Relaxed structures from a DFT study of an O vacancy in a stack of amorphous HfO2 between TaN(001) electrodes

They can include metastable forms and reference structures, such as a clean host or a free molecule. Learned potentials proposed many of the starting structures, and made any amorphous part.

A periodic cell (Hf57N65O113Ta65), relaxed in r2SCAN:
300
Lattice="11.2093 0 0 0 11.2093 0 0.0931 0.4669 27.5963" pbc="T T T"
Ta 7.047 1.611 0.044
Ta 8.598 4.02 0.01
N 10.971 4.533 0.039
Ta 2.991 0.723 0.148
Ta 4.71 3.132 0.148
Ta 6.34 5.638 0.081
N 8.414 6.283 0.064
Ta 10.52 6.939 0.066
N 5.783 8.04 0.146
Ta 8.22 8.531 0.051
Ta 1.002 9.322 0.073
Ta 9.774 10.9 0.072
N 0.713 0.262 0.189
N 9.298 1.956 0.208
Ta 0.334 2.38 0.221
Ta 1.96 4.814 0.162
Ta 3.566 7.521 0.203
Ta 5.378 10.421 0.184
N 7.593 10.647 0.187
N 3.285 9.756 0.252
Ta 1.58 7.214 2.022
Ta 2.313 2.935 2.133
N 8.874 4.221 2.098
Ta 3.966 5.478 2.082
N 7.929 8.339 2.069
Ta 4.965 1.122 2.238
Ta 6.719 3.684 2.17
N 6.194 5.851 2.211
N 10.611 6.731 2.246
Ta 10.127 8.912 2.208
N 9.671 11.215 2.231
N 2.696 0.805 2.257
Ta 9.163 2.137 2.329
N 0.181 2.33 2.336
N 4.505 3.316 2.308
Ta 8.402 6.27 2.262
N 1.206 9.261 2.307
N 5.554 10.173 2.254
Ta 0.593 0.091 2.392
N 7.139 1.457 2.424
N 1.837 5.093 2.412
N 3.679 7.679 2.416
Ta 5.83 8.017 2.448
Ta 3.351 9.882 2.44
Ta 7.693 10.475 2.382
Ta 10.949 4.554 2.451
N 4.172 5.312 4.312
Ta 7.955 8.467 4.296
Ta 2.798 0.55 4.401
Ta 0.155 2.599 4.428
N 6.771 3.869 4.359
Ta 8.949 4.148 4.382
Ta 6.228 6.011 4.417
Ta 10.506 6.628 4.424
N 1.515 7.216 4.376
Ta 5.367 10.16 4.43
Ta 9.828 10.935 4.432
N 4.899 1.079 4.541
N 9.237 1.875 4.519
N 2.369 2.875 4.473
Ta 1.058 9.443 4.517
N 0.657 0.465 4.567
Ta 4.702 3.229 4.575
Ta 2.049 5.1 4.594
N 8.382 6.304 4.603
Ta 3.774 7.479 4.576
N 10.14 8.777 4.569
N 7.558 10.649 4.633
Ta 7.011 1.638 4.657
N 11.107 4.656 4.731
N 3.236 9.614 4.662
N 5.841 8.128 4.752
N 8.003 8.403 6.365
N 2.892 0.832 6.565
N 0.137 2.345 6.622
Ta 6.722 3.603 6.626
N 8.773 4.273 6.593
Ta 4.004 5.558 6.617
N 6.252 5.801 6.642
N 0.979 9.16 6.628
Ta 9.17 2.1 6.697
N 4.429 3.405 6.688
N 1.855 4.871 6.672
N 10.633 6.713 6.657
Ta 1.638 7.042 6.671
N 3.696 7.787 6.743
N 5.359 10.239 6.714
N 9.727 11.052 6.657
Ta 0.788 0.187 6.757
N 7.183 1.312 6.776
Ta 3.112 9.903 6.805
Ta 5.01 1.233 6.886
Ta 2.28 2.801 6.909
Ta 5.931 8.035 6.913
Ta 10.899 4.529 6.977
Ta 8.391 6.407 6.987
Ta 10.016 8.837 6.972
Ta 7.592 10.382 7.02
Ta 2.818 0.719 8.839
N 9.277 1.953 8.838
N 6.763 3.798 8.832
Ta 1.979 5.152 8.8
N 4.114 5.45 8.816
N 1.583 7.224 8.806
Ta 0.979 9.311 8.803
N 0.669 0.34 8.949
Ta 7.019 1.704 8.891
Ta 0.228 2.519 8.854
Ta 4.661 3.179 8.859
Ta 9.008 4.122 8.923
Ta 6.238 5.966 8.873
Ta 10.533 6.786 8.924
Ta 3.916 7.627 8.878
Ta 5.441 10.012 8.945
Ta 9.819 11.013 8.851
N 3.192 9.727 9.003
N 4.966 0.973 9.139
N 2.46 2.933 9.131
N 11.127 4.701 9.242
Ta 7.999 8.462 9.235
N 7.59 10.698 9.171
N 8.415 6.262 9.291
N 10.097 8.885 9.319
N 5.952 7.99 9.67
O 1.098 9.24 10.844
O 6.968 1.487 10.894
O 1.989 5.164 10.895
O 2.983 0.713 10.98
O 0.321 2.526 10.979
O 9.172 4.117 10.971
O 6.327 5.71 11.033
O 3.655 7.679 10.969
O 9.807 11.196 11.003
O 10.45 6.808 11.077
O 5.014 10.049 11.067
Hf 7.848 10.823 11.307
Hf 2.473 2.954 11.354
Hf 8.353 5.902 11.533
Hf 2.958 9.744 11.49
Hf 5.072 1.005 11.571
Hf 11.158 4.654 11.626
Hf 10.462 8.959 11.594
Hf 5.719 7.711 11.763
Hf 2.792 6.368 12.418
Hf 10.885 1.297 12.54
Hf 5.408 4.292 12.718
O 4.727 6.206 12.829
O 7.498 7.326 12.845
O 0.084 10.52 12.823
O 6.447 11.201 12.759
O 3.238 4.243 12.964
O 2.433 8.292 12.966
O 1.804 1.853 13.063
O 7.38 4.323 13.072
O 9.683 5.439 13.101
O 8.981 1.665 13.213
O 8.692 9.995 13.249
O 5.034 2.239 13.273
O 1.011 5.704 13.273
O 3.29 10.654 13.276
O 10.858 3.312 13.44
O 10.594 8.146 13.524
O 5.308 8.604 13.661
Hf 8.942 3.665 14.139
Hf 1.61 3.753 14.084
Hf 7.658 0.433 14.278
Hf 7.288 8.404 14.533
Hf 10.83 6.446 14.604
Hf 3.502 8.835 14.604
Hf 10.524 9.93 14.625
Hf 2.341 0.621 14.708
O 0.171 0.91 14.661
O 5.341 4.329 14.944
O 3.034 6.921 15.083
O 1.614 9.871 15.139
O 7.094 2.104 15.208
O 2.896 2.672 15.3
O 6.62 10.159 15.33
Hf 4.942 2.357 15.391
O 4.244 0.388 15.46
O 9.399 5.295 15.563
O 9.107 11.336 15.642
O 0.82 4.952 15.72
O 9.028 8.724 15.718
O 6.697 7.049 15.782
O 9.454 2.773 16.044
O 0.543 7.555 16.062
Hf 5.973 5.431 16.508
Hf 10.875 1.272 16.566
Hf 2.18 6.153 16.743
O 3.61 9.305 16.697
O 10.927 10.34 16.678
O 1.727 0.942 16.906
Hf 5.433 10.612 16.97
Hf 1.283 9.179 17.121
O 5.702 1.479 17.163
O 7.103 3.901 17.236
O 4.128 5.661 17.197
Hf 7.782 1.864 17.307
Hf 10.154 4.505 17.295
O 0.372 3.039 17.444
Hf 9.034 9.824 17.479
O 7.36 10.967 17.711
O 9.558 0.736 18.067
O 4.126 3.14 18.134
O 2.24 7.603 18.085
O 5.644 8.888 18.25
Hf 2.103 2.45 18.273
O 8.816 5.607 18.438
O 11.258 5.914 18.464
O 10.8 8.725 18.549
O 9.222 3.15 18.619
O 2.242 4.701 18.6
O 6.18 5.777 18.729
O 8.22 8.332 18.66
O 4.356 11.07 18.682
Hf 3.714 8.953 18.88
O 1.906 10.006 18.941
O 6.932 2.284 19.244
Hf 4.247 5.02 19.242
Hf 4.97 1.632 19.301
Hf 7.521 4.291 19.331
Hf 9.723 7.166 19.397
O 0.746 1.618 19.605
O 4.218 7.13 19.607
Hf 6.437 7.707 19.71
Hf 9.94 1.601 19.917
Hf 1.273 5.661 20.149
O 3.091 2.078 20.151
O 10.374 10.813 20.352
Hf 0.757 9.627 20.491
O 5.46 3.922 20.646
O 8.34 0.718 20.778
O 8 6.661 20.762
O 1.653 7.654 20.884
O 8.435 3.526 21.038
O 0.75 3.934 20.994
O 3.195 5.351 21.041
O 10.61 6.014 21.028
O 4.187 9.244 20.961
O 7.059 9.272 21.011
O 5.544 0.86 21.098
O 10.212 8.535 21.111
Hf 1.564 1.954 21.538
O 5.615 6.879 21.517
Hf 8.852 10.165 21.656
O 10.633 2.047 21.838
Hf 3.563 7.416 21.834
O 1.648 10.954 21.778
Hf 7.154 1.9 21.863
Hf 10.103 4.194 22.026
Hf 5.575 10.258 22.13
Hf 4.572 4.258 22.554
Hf 7.226 6.898 22.694
O 2.878 3.078 22.803
Hf 10.444 7.318 22.761
O 7.152 11.289 22.929
O 9.15 5.771 23.14
O 8.697 8.452 23.182
O 9.833 11.059 23.193
O 5.823 2.604 23.293
O 6.481 5.07 23.341
O 2.637 8.666 23.321
O 8.659 2.698 23.418
O 3.897 6.037 23.38
O 5.911 8.557 23.447
O 4.219 11.131 23.424
O 0.772 6.367 23.631
O 1.198 1.343 23.672
O 11.158 3.77 23.652
Hf 2.311 10.694 23.806
O 11.205 8.881 23.888
Hf 10.373 1.697 24.044
Hf 7.379 3.776 24.719
Hf 2.27 2.922 24.82
Hf 9.56 9.758 24.82
Hf 5.249 1.21 24.893
O 4.22 3.779 24.894
Hf 1.505 7.875 25.014
Hf 11.075 5.051 25.265
O 3.079 1.175 25.377
Hf 4.199 5.78 25.403
O 7.116 1.9 25.508
Hf 5.832 8.607 25.469
O 9.845 0.491 25.61
O 9.107 4.46 25.574
O 2.008 5.188 25.581
O 6.117 6.56 25.567
O 3.719 7.834 25.611
O 7.831 9.008 25.637
O 1.66 9.882 25.566
O 10.752 7.002 25.661
O 5.507 10.582 25.701
O 0.379 2.859 25.753
N 6.648 4.154 26.702
N 10.338 9.39 26.732
N 5.034 1.66 26.913
N 1.596 7.526 27.334
N 2.614 3.243 27.415
N 4.222 5.768 27.507
